Relaxed surfaces of YTa2NO5 (Pc)

Miller indices refer to the conventional cell with roughly a = 9.1 Å, b = 11.1 Å, c = 9.1 Å, beta = 110.0°. A slab's termination, or an adsorbate's site, needn't be the most stable one. Unless it was free, the lattice is the bulk crystal's, which may come from another functional.

A (010) slab (8 N, 40 O, 16 Ta and 8 Y atoms), relaxed in r2SCAN:
72
Lattice="9.1467 0 0 -3.148 8.5903 0 0 0 25.6378" pbc="T T F"
O 0.811 1.889 7.758
O 7.684 3.451 7.823
O 3.754 6.286 7.771
N 1.401 7.936 7.764
O -1.506 7.742 7.978
N 4.849 3.644 8.138
O 1.253 5.05 8.15
O 7.428 0.715 8.172
Ta 0.196 6.783 8.343
Ta 0.209 0.336 8.425
Ta 3.267 4.685 8.44
Ta 6.303 2.473 8.472
Y 0.161 3.479 9.343
Y 3.078 7.784 9.326
O 5.156 1.279 9.818
O 2.534 3.127 9.777
O -1.061 5.527 9.844
O 5.551 7.4 9.805
O 0.569 1.13 10.157
O 6.987 3.02 10.247
O 3.539 5.468 10.199
O 0.791 7.303 10.202
Y 2.996 0.969 10.524
Y 5.95 5.217 10.499
O 7.16 0.398 11.27
O 0.997 4.679 11.253
O 4.762 3.517 11.579
Ta 2.808 4.012 11.608
Ta -0.208 6.193 11.6
O -1.375 7.84 11.58
Ta 5.802 8.253 11.619
Ta 5.98 1.901 11.668
N 2.303 2.326 12.336
O 4.537 0.785 12.37
O -1.635 5.081 12.389
N 5.288 6.609 12.379
O 2.938 5.081 13.248
O -0.037 0.785 13.268
N 6.877 2.326 13.302
N 0.714 6.609 13.259
Ta 1.407 1.901 13.97
Ta 7.381 4.012 14.03
Ta 4.365 6.193 14.038
Ta 1.228 8.253 14.019
O 0.189 3.517 14.059
O 3.198 7.84 14.058
O 2.587 0.398 14.368
O 5.571 4.679 14.384
Y 7.57 0.969 15.113
Y 1.377 5.217 15.139
O 2.413 3.02 15.39
O -1.035 5.468 15.439
O 5.364 7.303 15.435
O 5.142 1.13 15.48
O 0.583 1.279 15.82
O 3.512 5.527 15.793
O 0.978 7.4 15.833
O 7.107 3.127 15.861
Y 4.735 3.479 16.294
Y -1.496 7.784 16.312
Ta 4.782 0.336 17.213
Ta 1.73 2.473 17.166
Ta -1.306 4.685 17.198
Ta 4.77 6.783 17.295
O 2.854 0.715 17.465
N 0.276 3.644 17.5
O 5.826 5.05 17.488
O 3.067 7.742 17.659
O 3.111 3.451 17.815
O 5.384 1.889 17.88
O -0.819 6.286 17.867
N 5.974 7.936 17.874

A (100) slab (16 N, 80 O, 32 Ta and 16 Y atoms), relaxed in r2SCAN with the first 76 atoms held:
144
Lattice="9.1467 0 0 0 11.2184 0 0 0 32.4022" pbc="T T F"
O 6.474 2.517 11.873
O 1.901 8.702 11.873
O 1.944 3.102 11.963
O 6.517 8.116 11.963
Ta 2.889 1.146 12.626
O 6.758 5.133 12.586
O 2.184 6.086 12.586
Ta 7.462 10.072 12.626
N 8.297 0.48 13.03
N 3.723 10.738 13.03
Ta 2.957 4.387 13.064
Ta 7.531 6.831 13.064
O 3.919 2.525 13.639
O 8.493 8.694 13.639
O 8.547 3.099 13.751
O 3.973 8.12 13.751
Y 6.095 3.298 14.063
O 4.497 5.155 14.129
O 9.071 6.064 14.129
Y 1.521 7.921 14.063
O 1.604 1.227 14.184
O 6.177 9.991 14.184
N 1.949 4.141 14.667
N 6.523 7.077 14.667
Ta 8.839 1.177 14.76
Ta 4.265 10.041 14.76
Ta 0.115 4.39 15.087
Ta 4.688 6.828 15.087
O 6.951 1.514 15.281
O 2.378 9.704 15.281
O 7.233 4.392 15.731
O 2.66 6.826 15.731
O 4.389 0.454 15.75
O 8.962 10.764 15.75
Y 2.791 2.331 15.88
Y 7.364 8.887 15.88
O 0.276 2.574 16.162
O 4.957 3.069 16.24
O 0.384 8.149 16.24
O 4.849 8.645 16.162
Ta 5.889 1.152 16.914
O 0.556 5.169 16.885
O 5.13 6.05 16.885
Ta 1.316 10.066 16.914
N 2.137 0.482 17.328
Ta 6.065 4.424 17.314
Ta 1.491 6.794 17.314
N 6.71 10.736 17.328
O 6.904 2.505 17.953
O 2.331 8.714 17.953
O 2.387 3.089 18.057
O 6.96 8.13 18.057
Y 9.087 3.314 18.373
Y 4.514 7.904 18.373
O 4.592 1.213 18.463
N 7.486 5.12 18.453
N 2.912 6.098 18.453
O 0.018 10.006 18.463
O 4.897 4.071 18.907
O 0.323 7.147 18.907
Ta 2.687 1.183 19.068
Ta 7.26 10.036 19.068
Ta 3.006 4.461 19.372
Ta 7.579 6.757 19.372
O 0.795 1.517 19.592
O 5.369 9.701 19.592
O 1.14 4.382 20.05
O 5.714 6.837 20.05
O 7.39 0.47 20.058
Y 5.745 2.333 20.144
Y 1.172 8.886 20.144
O 2.816 10.749 20.058
O 3.326 2.517 20.464
O 7.9 8.702 20.464
O 7.943 3.102 20.554
O 3.369 8.116 20.554
O 8.976 3.108 7.494
O 4.403 8.111 7.494
O 3.816 5.05 8.275
O 8.389 6.168 8.275
N 5.384 0.231 8.615
Ta 9.114 1.45 8.57
Ta 4.541 9.768 8.57
N 0.81 10.987 8.615
Ta 9.123 4.613 8.794
Ta 4.55 6.605 8.794
O 5.475 3.05 9.531
O 0.902 8.168 9.531
O 1.105 2.421 9.62
O 5.678 8.798 9.62
N 1.539 5.221 9.721
N 6.112 5.997 9.721
O 7.762 1.286 9.835
Y 3.149 3.439 9.831
Y 7.722 7.78 9.831
O 3.188 9.932 9.835
Ta 5.73 1.164 10.294
O 8.08 4.056 10.269
O 3.506 7.163 10.269
Ta 1.156 10.054 10.294
Ta 6.137 4.378 10.816
Ta 1.563 6.84 10.816
O 3.913 1.478 10.909
O 8.486 9.741 10.909
O 4.284 4.46 11.426
O 8.858 6.758 11.426
O 1.42 0.382 11.457
O 5.993 10.836 11.457
Y 8.891 2.297 11.697
Y 4.317 8.922 11.697
O 3.602 5.184 21.123
O 8.175 6.034 21.123
Ta 8.858 1.119 21.242
Ta 4.285 10.1 21.242
N 5.121 0.483 21.626
N 0.547 10.736 21.626
Ta 8.932 4.358 21.77
Ta 4.359 6.861 21.77
O 5.364 3.28 22.12
O 0.791 7.938 22.12
O 0.724 2.52 22.335
O 5.298 8.698 22.335
Y 2.995 3.406 22.617
Y 7.569 7.813 22.617
O 7.511 1.166 22.699
O 2.938 10.053 22.699
O 1.377 5.109 22.79
O 5.95 6.109 22.79
N 7.965 4.224 23.374
N 3.391 6.995 23.374
Ta 5.404 1.048 23.518
Ta 0.831 10.17 23.518
Ta 5.93 4.271 23.556
Ta 1.357 6.948 23.556
O 3.709 1.693 23.735
O 8.282 9.525 23.735
Y 8.516 2.209 24.245
Y 3.942 9.009 24.245
O 4.241 4.425 24.266
O 8.815 6.793 24.266
O 0.755 0.49 24.513
O 5.328 10.729 24.513
O 6.318 2.503 24.607
O 1.744 8.715 24.607

A (10-1) slab (16 N, 80 O, 32 Ta and 16 Y atoms), relaxed in r2SCAN with the first 60 atoms held:
144
Lattice="10.4775 0 0 0 11.2184 0 0 0 30.3181" pbc="T T F"
O 4.623 5.133 12.803
O 9.835 5.169 12.757
O 3.252 10.749 12.793
O 8.48 10.764 12.799
O 9.081 2.574 12.941
O 3.877 2.517 12.979
O 3.976 8.116 12.963
O 9.207 8.149 12.985
Ta 5.458 6.831 13.163
Ta 2.367 1.183 13.253
Ta 7.597 1.177 13.265
Ta 2.799 4.461 13.341
Ta 0.244 6.794 13.278
Ta 8.108 4.39 13.424
Ta 5.06 10.072 13.358
Ta 10.293 10.066 13.362
O 1.365 3.089 13.587
O 6.603 3.099 13.603
O 1.249 8.714 13.6
O 6.48 8.694 13.623
N 0.625 0.482 13.798
N 5.869 0.48 13.81
N 1.992 6.098 13.79
O 7.213 6.064 13.816
Y 4.999 2.333 15.145
O 10.093 6.826 15.142
Y 2.843 7.904 15.149
O 2.962 1.213 15.161
O 8.22 1.227 15.162
Y 10.29 2.331 15.164
O 3.5 4.071 15.157
N 8.813 4.141 15.169
O 4.905 6.837 15.173
Y 8.074 7.921 15.164
O 4.332 9.701 15.152
O 9.563 9.704 15.168
O 0.621 0.454 16.548
O 5.87 0.47 16.543
O 1.976 6.05 16.506
O 7.242 6.086 16.553
O 1.348 3.069 16.734
O 6.594 3.102 16.712
O 1.222 8.645 16.69
O 6.495 8.702 16.728
Ta 8.076 4.387 16.913
Ta 2.862 4.424 17.027
Ta 4.985 10.036 17.003
Ta 10.216 10.041 17.014
Ta 7.679 1.146 17.107
Ta 2.434 1.152 17.112
Ta 5.417 6.757 17.091
Ta 0.248 6.828 17.174
O 3.867 2.505 17.349
O 3.984 8.13 17.336
O 9.099 2.525 17.372
O 9.222 8.12 17.352
N 4.61 5.12 17.54
N 3.244 10.736 17.548
O 9.831 5.155 17.566
N 8.488 10.738 17.56
O 9.544 9.655 7.617
O 10.033 6.721 7.69
Y 8.313 7.934 7.825
O 7.185 2.921 8.642
O 1.87 2.972 8.702
O 6.286 8.514 8.72
O 6.1 0.196 8.843
O 7.192 5.955 8.792
O 0.852 0.38 8.881
O 2.047 5.878 8.902
O 1.186 8.612 9.306
Ta 10.296 10.037 9.27
Ta 0.3 6.705 9.39
Ta 2.403 1.237 9.644
Ta 2.863 4.335 9.563
Ta 8.118 4.35 9.56
Ta 5.096 10.004 9.598
Ta 7.645 1.193 9.681
Ta 5.585 6.865 9.697
N 3.401 10.831 9.72
O 4.649 5.127 9.76
O 9.173 8.066 9.812
N 9.889 5.013 9.898
O 4.124 8.145 9.9
O 3.932 2.557 9.983
N 8.588 10.82 9.961
O 9.099 2.484 10.073
O 1.68 1.538 11.332
O 2.243 4.362 11.319
O 7.366 4.372 11.275
Y 2.262 8.823 11.334
O 6.829 1.511 11.36
O 0.876 7.049 11.384
N 6.29 7.104 11.359
Y 7.889 8.951 11.444
O 0.301 9.984 11.409
O 5.717 10.017 11.358
Y 0.093 3.328 11.46
Y 5.379 3.26 11.522
O 2.196 4.428 18.797
O 1.689 1.477 18.864
O 6.963 1.489 18.859
Y 0.256 3.277 18.926
O 7.571 4.359 18.851
N 1.017 7.111 18.906
O 6.087 7.094 18.867
Y 2.568 8.928 18.878
O 0.459 10.011 18.903
O 5.497 9.987 18.853
Y 5.482 3.362 18.958
Y 7.487 8.85 18.994
O 9.859 5.165 20.237
O 3.185 10.714 20.248
O 4.572 5.139 20.296
O 8.469 10.641 20.348
O 9.151 2.461 20.388
O 3.837 2.569 20.437
O 9.259 8.127 20.367
Ta 0.22 6.828 20.548
O 3.813 8.107 20.459
Ta 10.268 10.008 20.671
Ta 2.329 1.123 20.856
Ta 7.556 1.127 20.867
Ta 5.571 6.745 20.93
Ta 8.108 4.411 20.961
O 6.327 8.668 20.998
O 1.356 3.018 21.066
O 6.632 3.028 21.097
Ta 2.912 4.387 21.141
Ta 4.927 10.005 21.053
N 0.584 0.32 21.402
N 5.842 0.428 21.381
N 7.237 5.99 21.35
O 1.756 6.049 21.536
O 0.971 8.609 21.456
Y 4.854 2.33 22.443
Y 10.126 2.308 22.38
Y 2.954 7.871 22.449
O 3.046 1.14 22.543
O 8.32 1.153 22.559
O 8.959 4.066 22.589
O 4.726 6.76 22.576
O 4.144 9.633 22.676
N 3.536 4.032 22.772

A (011) slab (16 N, 80 O, 32 Ta and 16 Y atoms), relaxed in r2SCAN with the first 52 atoms held:
144
Lattice="9.1489 0 0 3.1472 14.1284 0 0 0 28.7254" pbc="T T F"
N 6.007 7.492 11.885
O 10.185 10.805 11.868
O 8.594 8.606 12.132
Ta 4.598 12.218 12.14
N 8.37 13.107 12.18
O 7.331 1.019 12.338
Y 7.744 10.776 12.255
O 8.336 5.778 12.558
O 3.764 13.856 12.754
O 1.664 4.486 12.999
O 3.75 6.515 13.116
Y 4.421 8.89 13.1
Ta 7.451 7.371 13.196
N 3.572 11.061 13.242
O 11.078 8.868 13.447
O 6.134 12.208 13.434
Ta 6.053 0.033 13.496
O 5.031 1.751 13.509
Ta 8.908 4.143 13.581
Y 2.848 2.578 13.676
O 7.02 3.587 13.697
Ta 10.869 11.017 13.705
O 9.505 2.249 13.788
O 6.604 9.267 13.855
O 10.686 12.906 14.031
O 8.905 10.588 14.256
O 6.228 6.434 14.469
N 4.433 4.116 14.708
O 2.441 0.679 14.941
O 8.542 7.773 14.865
Ta 4.327 5.969 14.977
O 8.113 13.489 15.016
Y 9.154 0.304 15.056
O 6.968 1.166 15.215
Ta 5.878 2.882 15.168
Ta 6.215 12.875 15.236
N 9.001 4.874 15.302
O 4.015 8.164 15.263
O 2.428 5.992 15.542
Ta 7.626 9.728 15.51
O 11.339 10.524 15.611
Y 10.728 8.151 15.655
O 4.327 12.565 15.695
O 2.177 3.183 15.973
N 6.796 11.274 16.184
O 4.654 1.897 16.405
O 6.762 3.913 16.539
Y 7.409 6.313 16.469
Ta 1.289 4.756 16.602
O 6.54 8.436 16.556
O 4.953 6.246 16.839
O 9.113 9.539 16.861
N 7.98 9.289 7.704
O 9.202 11.781 7.674
O 11.979 13.824 7.673
O 10.404 6.809 8.019
O 5.44 5.842 8.086
Ta 7.6 11.128 8.231
O 8.151 4.659 8.279
N 6.769 2.253 8.422
Y 3.21 5.624 8.432
Ta 6.401 4.169 8.53
N 2.891 10.179 8.479
O 5.568 11.244 8.45
O 7.119 13.275 8.543
Ta 9.073 8.047 8.569
Ta 7.695 0.641 8.765
O 2.308 1.49 8.797
O 4.256 3.651 8.779
Y 4.822 13.44 8.81
O 5.318 8.466 9.238
Y 10.522 11.4 9.486
O 7.845 7.035 9.635
Ta 4.299 10.145 9.564
O 9.711 13.593 9.697
O 9.887 9.181 9.815
O 9.073 0.852 10.049
Ta 3.085 2.596 9.991
O 2.032 4.368 9.994
Ta 5.87 6.94 10.084
O 8.085 11.343 10.063
Y 9 5.112 10.26
O 4.045 6.214 10.337
Ta 7.735 13.615 10.346
O 6.519 4.729 10.363
O 3.603 12.014 10.385
O 4.653 1.413 10.518
O 5.896 13.342 10.856
O 3.22 9.069 11.092
N 10.597 6.694 11.234
O 8.573 3.275 11.535
O 5.565 10.575 11.497
N 2.036 1.943 11.597
Ta 10.55 8.564 11.577
Y 6.131 2.875 11.716
Ta 9.403 1.475 11.838
O 4.001 3.803 11.751
Ta 2.885 5.464 11.775
Y 5.899 0.017 16.881
Ta 2.71 1.496 16.929
O 11.17 13.236 16.912
Ta 3.014 11.564 16.96
O 0.847 0.933 17.161
Ta 4.591 8.391 17.161
O 6.548 13.777 17.184
O 9.639 6.519 17.349
O 4.545 10.332 17.402
O 2.785 7.998 17.617
O 9.23 3.703 17.861
N 7.292 1.444 18.234
Ta 7.364 3.319 18.388
O 2.371 5.024 18.4
N 11.126 10.746 18.385
Y 6.133 11.903 18.42
O 8.66 12.391 18.365
O 7.066 5.702 18.631
N 2.935 2.018 18.738
Ta 9.357 10.104 18.693
O 3.954 12.637 18.694
Ta 8.834 0.332 18.759
O 5.396 3.496 18.982
N 5.273 7.915 18.963
O 7.296 10.031 19.079
Y 4.592 5.69 19.202
Ta 1.513 6.757 19.209
O 9.747 8.501 19.468
O 0.502 1.402 19.948
Y 1.209 3.55 19.91
Ta 4.305 2.307 19.969
O 10.9 13.381 20.035
O 7.932 3.731 20.171
O 3.052 6.852 20.192
Ta 6.118 8.994 20.158
Ta 8.781 12.881 20.168
Y 2.851 11.413 20.253
O 5.247 0.682 20.436
Ta 7.554 5.814 20.43
N 9.578 5.753 20.397
O 7.026 12.486 20.431
O 4.804 10.296 20.611
O 9.604 11.165 20.581
O 3.246 3.323 21.044
O 5.894 5.32 21.043
O 7.241 7.701 21.014

A (110) slab (16 N, 80 O, 32 Ta and 16 Y atoms), relaxed in r2SCAN with the first 52 atoms held:
144
Lattice="9.1467 0 0 -3.148 14.1296 0 0 0 28.7041" pbc="T T F"
O 3.973 4.636 11.876
O -0.185 7.95 11.855
Ta 7.531 3.194 12.113
O 2.378 6.824 12.127
O 2.184 2.312 12.187
Y 1.521 4.667 12.244
O 4.288 0.274 12.328
N 2.137 9.653 12.539
O 6.758 1.555 12.766
O 4.592 10.924 12.996
Y 7.364 6.539 13.099
N 6.71 8.888 13.125
N 6.523 4.364 13.236
Ta 1.316 8.104 13.204
O -0.076 3.232 13.425
O 4.849 6.518 13.47
Ta 2.687 11.268 13.494
O -1.204 13.695 13.506
Ta 2.957 1.254 13.599
Y 5.745 12.834 13.649
Ta 4.688 4.422 13.721
O 0.795 11.851 13.707
O 0.384 6.172 13.834
O 3.326 13.175 13.791
O 4.497 2.511 13.978
O 2.66 4.812 14.234
O 0.018 8.998 14.47
O -1.757 11.303 14.713
O 8.547 0.649 14.928
O 2.331 7.662 14.851
Ta -1.887 9.389 14.932
N 1.949 2.033 15.021
Y 6.095 0.996 15.055
O 3.919 0.125 15.188
Ta 0.115 2.486 15.204
Ta -0.259 12.545 15.222
O 6.96 7.261 15.288
O 2.816 10.557 15.284
Ta 1.491 5.749 15.51
O 5.13 4.897 15.622
O 5.369 9.442 15.551
O 7.233 2.879 15.714
Y 4.514 7.274 15.677
N 5.149 12.262 15.948
O 0.556 4.198 16.158
O -1.544 13.556 16.409
Y 1.172 9.13 16.485
N 0.575 11.499 16.532
O 0.323 6.998 16.561
Ta 4.314 10.724 16.616
N 2.912 5.889 16.838
O -1.247 9.179 16.851
O 5.702 1.835 7.734
O 3.065 3.716 7.705
O 1.714 6.061 7.686
O 4.203 8.564 8.03
O -0.689 9.585 8.2
N 2.009 10.864 8.189
O 0.557 13.296 8.175
Ta 1.421 4.191 8.306
Ta 0.309 11.318 8.445
O 0.976 2.17 8.534
O -0.624 4.163 8.512
Ta 2.844 7.37 8.534
Y 6.105 9.814 8.462
O 5.941 5.179 8.554
O -2.115 11.801 8.601
Ta 4.632 0.732 8.731
O 5.257 13.986 8.803
Y 7.705 1.957 8.881
N -0.842 6.953 9.155
Y 4.378 4.046 9.551
Ta 7.393 5.358 9.643
O 1.668 8.386 9.637
O 3.52 1.889 9.743
N 3.701 6.283 9.738
Ta -0.346 8.505 9.942
Ta 6.07 12.819 9.915
N 5.983 0.397 9.975
O 4.967 11.024 10.009
O 1.904 4.126 10.084
Y 2.765 10.369 10.224
Ta 1.557 1.681 10.335
O 6.974 9.195 10.342
O 0.354 10.894 10.308
O 6.535 3.367 10.412
N -1.516 13.951 10.477
O -0.258 2.109 10.885
O 6.162 6.319 11.082
O 4.409 8.686 11.262
O -0.665 4.892 11.392
Ta 4.302 6.791 11.528
O 2.386 12.167 11.583
O 4.913 13.444 11.578
Ta 5.895 9.957 11.837
O -2.235 11.626 11.811
Y -0.11 12.531 11.776
Ta 3.053 14.015 11.787
Ta 5.612 13.9 16.828
O 4.928 2.203 16.87
Ta 6.059 3.84 16.922
Y 2.833 1.33 16.984
O 6.936 0.36 17.119
O 0.323 1.705 17.15
Ta 7.508 6.954 17.139
O 3.405 8.881 17.319
N 7.476 5.084 17.519
O 5.721 7.417 17.619
O 3.003 11.671 17.869
O 1.117 13.941 18.123
Ta 1.162 12.062 18.333
O 2.402 3.15 18.374
O 4.861 4.58 18.395
O 5.291 10.432 18.352
Y -0.1 3.489 18.451
Ta 3.063 5.295 18.603
O 0.814 9.698 18.636
O 6.889 2.758 18.738
O 5.858 13.401 18.657
Ta 5.842 0.959 18.812
O -0.958 7.559 18.961
O -0.798 11.971 18.986
O 1.06 5.432 19.103
Y -1.662 9.785 19.127
Ta 4.394 8.606 19.163
O 3.577 6.846 19.468
Ta -1.918 13.164 19.94
O 4.632 2.038 19.959
Y 4.091 11.854 19.991
N 3.431 13.978 19.98
O 5.976 8.594 20.101
Ta 2.516 2.561 20.213
Ta -0.14 6.421 20.16
O 1.664 11.616 20.191
N 2.151 0.64 20.311
Y 5.688 3.97 20.284
O 0.764 3.061 20.448
Ta 1.291 9.648 20.435
N 3.316 9.582 20.374
O 3.48 4.221 20.678
O 7.681 5.251 20.729
O 0.916 7.683 21.035
O -0.424 10.029 21.002
O 6.127 12.204 21.043

A (11-1) slab (16 N, 80 O, 32 Ta and 16 Y atoms), relaxed in r2SCAN with the first 59 atoms held:
144
Lattice="10.4775 0 0 -5.2368 13.4941 0 0 0 27.5816" pbc="T T F"
O -3.533 9.535 11.523
O 1.713 9.546 11.511
O -1.997 7.131 11.577
O 3.252 7.122 11.563
Ta -2.374 13.005 11.569
Ta -0.184 6.238 11.657
Ta 5.06 6.245 11.657
Y 2.843 3.447 11.941
O 1.976 1.151 12.039
Y 8.074 3.453 11.962
O 7.242 1.155 12.098
N -0.627 13.298 12.382
O 4.594 13.313 12.422
Y 0.225 11.042 12.508
Y 5.455 11.02 12.51
Ta 5.417 1.415 12.918
O 4.332 4.94 12.942
N 5.869 7.346 12.937
N 0.625 7.354 12.928
Ta -2.88 8.229 12.87
Ta 2.367 8.24 12.864
Ta 0.248 1.428 13.026
O -0.915 4.933 12.957
O -3.003 11.942 13.1
O 2.286 11.916 13.121
O 3.877 9.501 13.377
O -1.396 9.57 13.377
O 1.222 3.206 13.634
O 6.495 3.233 13.697
O 3.984 2.419 13.885
O 9.222 2.402 13.893
O 1.365 9.639 14.201
O 6.603 9.638 14.219
O -2.258 7.216 14.476
O 2.962 7.204 14.467
N 0.954 0.665 14.615
O 6.119 0.73 14.645
Ta -0.262 4.188 14.679
Ta 4.985 4.189 14.667
O -0.643 11.829 14.667
O 4.623 11.773 14.685
Ta -2.37 10.811 14.789
Ta 2.799 10.916 14.759
Y -0.188 8.132 15.091
Y 4.999 8.144 15.076
O 0.621 5.803 15.199
O 5.87 5.819 15.202
N 3.244 4.469 15.509
N 8.488 4.463 15.52
Y 2.431 2.173 15.617
Y 7.618 2.182 15.6
Ta -5.02 12.985 15.928
Ta 7.679 6.067 16.048
O -3.265 11.984 16.045
N 1.992 12.028 16.042
Ta 0.244 12.891 16.003
Ta 2.434 6.07 16.055
N -1.664 9.634 16.101
O 3.5 9.583 16.052
O 0.043 7.683 7.197
O 5.21 7.707 7.169
O 1.34 0.445 7.937
O 6.564 0.444 8.014
O -1.019 2.64 8.326
O 4.237 2.604 8.272
N 6.29 4.754 8.332
O 3.383 11.239 8.332
O -1.891 11.278 8.316
O 0.924 4.833 8.475
Ta 2.669 1.529 8.694
Ta 7.908 1.506 8.744
Ta -0.223 8.539 8.682
Ta 4.987 8.536 8.672
O 5.977 10.225 8.773
O 0.746 10.25 8.782
Y -0.082 12.373 8.944
Y 5.201 12.401 8.896
N -2.102 8.548 9.112
N 3.104 8.531 9.14
Y 2.307 6.201 9.436
Y 7.548 6.177 9.392
Ta 5.36 3.713 9.453
Ta 0.098 3.6 9.574
Ta -2.712 10.306 9.668
Ta 2.535 10.302 9.681
O 3.558 0.266 9.796
N 8.804 0.287 9.822
N 1.814 2.632 9.857
O 7.031 2.595 9.946
O 0.377 7.286 10.011
O 5.621 7.292 9.995
O 3.933 4.896 10.207
O -1.314 4.857 10.273
O -3.83 12.059 10.54
O 1.408 12.066 10.582
O -1.34 11.235 10.835
O 3.89 11.245 10.886
O 1.237 5.015 11.124
O 6.452 4.988 11.085
O -0.438 2.547 11.36
O 4.819 2.501 11.411
Ta 2.865 13.023 11.491
O 0.424 3.123 16.251
O 5.649 3.13 16.265
O 3.987 0.609 16.508
O 9.223 0.613 16.466
O 6.528 7.927 16.74
O 1.279 7.85 16.788
O -1.484 7.079 17.11
O 3.775 7.083 17.062
O 1.286 0.762 17.38
O 6.533 0.783 17.376
O 8.694 3.006 17.75
Ta -2.536 8.937 17.69
O 4.919 11.737 17.714
O -0.343 11.771 17.665
O 3.456 3.003 17.767
O 1.583 5.453 17.806
O 6.82 5.485 17.791
Ta 2.727 8.957 17.787
Ta 5.212 2.048 18.126
Ta -0.023 2.063 18.121
Y -2.27 12.932 18.133
Y 3.008 12.905 18.118
O -3.044 10.739 18.32
O 2.114 10.767 18.295
Y -0.01 6.885 18.712
Ta 7.741 4.184 18.82
Y 5.194 6.946 18.762
Ta 2.51 4.17 18.851
O -1.057 8.897 18.94
N 4.163 8.934 18.961
Ta 0.299 10.372 18.967
Ta 5.568 10.36 19.035
O 4.286 0.842 19.174
O 9.526 0.86 19.156
O 1.365 8.587 19.218
O 6.666 8.555 19.23
N 0.992 3.113 19.342
N 6.235 3.121 19.329
O -1.526 5.348 19.642
O 3.679 5.356 19.685
O 0.146 11.19 20.472
O 5.426 11.183 20.548
